Relaxed surfaces of PdV3 (Fm-3m)

Miller indices refer to the conventional cell with roughly a = 6.0 Å. A slab's termination, or an adsorbate's site, needn't be the most stable one. Unless it was free, the lattice is the bulk crystal's, which may come from another functional.

A (110) slab (4 Pd and 12 V atoms), relaxed in RPBE:
16
Lattice="4.3154 0 0 0 6.1029 0 0 0 21.0331" pbc="T T F"
Pd 0 0 7.167
V 0 3.051 7.291
V 2.158 1.556 7.472
V 2.158 4.547 7.472
V 0 1.616 9.232
V 0 4.487 9.232
V 2.158 0 9.378
Pd 2.158 3.051 9.717
Pd 0 0 11.316
V 0 3.051 11.655
V 2.158 1.436 11.801
V 2.158 4.667 11.801
V 0 1.495 13.561
V 0 4.608 13.561
V 2.158 0 13.742
Pd 2.158 3.051 13.866

A (110) slab with H added as an adsorbate (1 H, 8 Pd and 24 V atoms), relaxed in RPBE with the first 16 atoms held:
33
Lattice="4.3154 6.1029 0 -4.3154 6.1029 0 0 0 21.0331" pbc="T T F"
Pd 0 0 5.917
Pd 0 6.103 5.917
V 0 3.051 6.041
V 0 9.154 6.041
V -2.158 4.547 6.222
V 2.158 4.547 6.222
V -2.158 7.659 6.222
V 2.158 7.659 6.222
V 0 1.616 7.982
V 0 4.487 7.982
V 0 7.719 7.982
V 0 10.59 7.982
V -2.158 6.103 8.128
V 2.158 6.103 8.128
Pd -2.158 3.051 8.467
Pd 2.158 3.051 8.467
Pd -4.301 6.103 10.093
Pd -0.001 6.103 10.053
V 0.003 3.036 10.384
V 0.003 9.17 10.383
V -2.137 4.667 10.55
V 2.154 4.68 10.569
V -2.137 7.538 10.55
V 2.154 7.525 10.569
V 0.004 1.611 12.251
V 0.004 10.593 12.251
V 0.038 4.685 12.386
V 0.038 7.52 12.386
V -2.173 6.103 12.483
V 2.215 6.102 12.519
Pd -2.15 3.058 12.614
Pd -2.151 9.148 12.614
H -0.535 6.103 13.481

A (110) slab with H added as an adsorbate (1 H, 8 Pd and 24 V atoms), relaxed in RPBE with the first 16 atoms held:
33
Lattice="4.3154 6.1029 0 -4.3154 6.1029 0 0 0 21.0331" pbc="T T F"
Pd 0 0 5.917
Pd 0 6.103 5.917
V 0 3.051 6.041
V 0 9.154 6.041
V -2.158 4.547 6.222
V 2.158 4.547 6.222
V -2.158 7.659 6.222
V 2.158 7.659 6.222
V 0 1.616 7.982
V 0 4.487 7.982
V 0 7.719 7.982
V 0 10.59 7.982
V -2.158 6.103 8.128
V 2.158 6.103 8.128
Pd -2.158 3.051 8.467
Pd 2.158 3.051 8.467
Pd 0 6.103 10.049
Pd 0 0 10.061
V 0 3.022 10.374
V 0 9.184 10.374
V -2.149 4.687 10.576
V 2.149 4.687 10.576
V -2.149 7.518 10.576
V 2.149 7.518 10.576
V 0 1.571 12.251
V 0 10.635 12.251
V 0 4.639 12.356
V 0 7.567 12.356
V -2.136 6.103 12.537
V 2.136 6.103 12.537
Pd -2.158 3.051 12.613
Pd 2.158 3.051 12.613
H 0 6.103 13.5

A (110) slab with S added as an adsorbate (8 Pd, 1 S and 24 V atoms), relaxed in RPBE with the first 16 atoms held:
33
Lattice="4.3154 6.1029 0 -4.3154 6.1029 0 0 0 21.0331" pbc="T T F"
Pd 0 0 5.917
Pd 0 6.103 5.917
V 0 3.051 6.041
V 0 9.154 6.041
V -2.158 4.547 6.222
V 2.158 4.547 6.222
V -2.158 7.659 6.222
V 2.158 7.659 6.222
V 0 1.616 7.982
V 0 4.487 7.982
V 0 7.719 7.982
V 0 10.59 7.982
V -2.158 6.103 8.128
V 2.158 6.103 8.128
Pd -2.158 3.051 8.467
Pd 2.158 3.051 8.467
Pd 0 0 10.1
Pd 0 6.103 10.052
V 0 3.1 10.368
V 0 9.106 10.368
V -2.163 4.679 10.559
V 2.163 4.679 10.559
V -2.163 7.527 10.559
V 2.163 7.527 10.559
V 0 4.602 12.284
V 0 7.604 12.284
V 0 1.573 12.388
V 0 10.633 12.388
V -2.205 6.103 12.55
V 2.205 6.103 12.55
Pd -2.158 3.051 12.579
Pd 2.158 3.051 12.579
S 0 0 14.088

A (110) slab with S added as an adsorbate (8 Pd, 1 S and 24 V atoms), relaxed in RPBE with the first 16 atoms held:
33
Lattice="4.3154 6.1029 0 -4.3154 6.1029 0 0 0 21.0331" pbc="T T F"
Pd 0 0 5.917
Pd 0 6.103 5.917
V 0 3.051 6.041
V 0 9.154 6.041
V -2.158 4.547 6.222
V 2.158 4.547 6.222
V -2.158 7.659 6.222
V 2.158 7.659 6.222
V 0 1.616 7.982
V 0 4.487 7.982
V 0 7.719 7.982
V 0 10.59 7.982
V -2.158 6.103 8.128
V 2.158 6.103 8.128
Pd -2.158 3.051 8.467
Pd 2.158 3.051 8.467
Pd 0 0.001 10.051
Pd 0 6.102 10.051
V 0 3.051 10.362
V 0 9.154 10.429
V -2.159 4.67 10.565
V 2.159 4.67 10.565
V -2.156 7.535 10.564
V 2.156 7.535 10.564
V 0 1.49 12.291
V 0 4.612 12.29
V 0 7.569 12.295
V 0 10.739 12.294
V -2.158 6.103 12.51
V 2.158 6.103 12.51
Pd -2.074 9.154 12.695
Pd 2.074 9.154 12.695
S 0 3.051 14.01
